Relaxed crystal structures

Mg3N2 (P-3m1), relaxed in r2SCAN+rVV10:
{"group": "P-3m1", "cell": {"a": 3.411, "c": 5.641}, "sites": [["Mg", "1a", 0, 0, 0], ["Mg", "2d", "1/3", "2/3", 0.6574], ["N", "2d", "1/3", "2/3", 0.2444]]}

Pb2SeF2 (P-3m1), relaxed in r2SCAN+rVV10:
{"group": "P-3m1", "cell": {"a": 4.216, "c": 7.094}, "sites": [["Pb", "2d", "1/3", "2/3", 0.2592], ["Se", "1a", 0, 0, 0], ["F", "2d", "1/3", "2/3", 0.6227]]}

Mg2CdP2 (P-3m1), relaxed in r2SCAN+rVV10:
{"group": "P-3m1", "cell": {"a": 4.191, "c": 6.585}, "sites": [["Cd", "1a", 0, 0, 0], ["Mg", "2d", "1/3", "2/3", 0.646], ["P", "2d", "1/3", "2/3", 0.2422]]}

Li2SnN2 (P-3m1), relaxed in r2SCAN+rVV10:
{"group": "P-3m1", "cell": {"a": 3.25, "c": 5.419}, "sites": [["Sn", "1a", 0, 0, 0], ["Li", "2d", "1/3", "2/3", 0.62], ["N", "2d", "1/3", "2/3", 0.2263]]}

Na2SnN2 (P-3m1), relaxed in r2SCAN+rVV10:
{"group": "P-3m1", "cell": {"a": 3.332, "c": 8.446}, "sites": [["Sn", "1a", 0, 0, 0], ["Na", "2d", "1/3", "2/3", 0.7068], ["N", "2d", "1/3", "2/3", 0.1378]]}

Pb2TeBr2 (P-3m1), relaxed in r2SCAN+rVV10:
{"group": "P-3m1", "cell": {"a": 4.526, "c": 9.795}, "sites": [["Pb", "2d", "1/3", "2/3", 0.1968], ["Te", "1a", 0, 0, 0], ["Br", "2d", "1/3", "2/3", 0.643]]}

Na2MgTe2 (P-3m1), relaxed in r2SCAN+rVV10:
{"group": "P-3m1", "cell": {"a": 4.64, "c": 7.619}, "sites": [["Mg", "1a", 0, 0, 0], ["Na", "2d", "1/3", "2/3", 0.6282], ["Te", "2d", "1/3", "2/3", 0.2038]]}
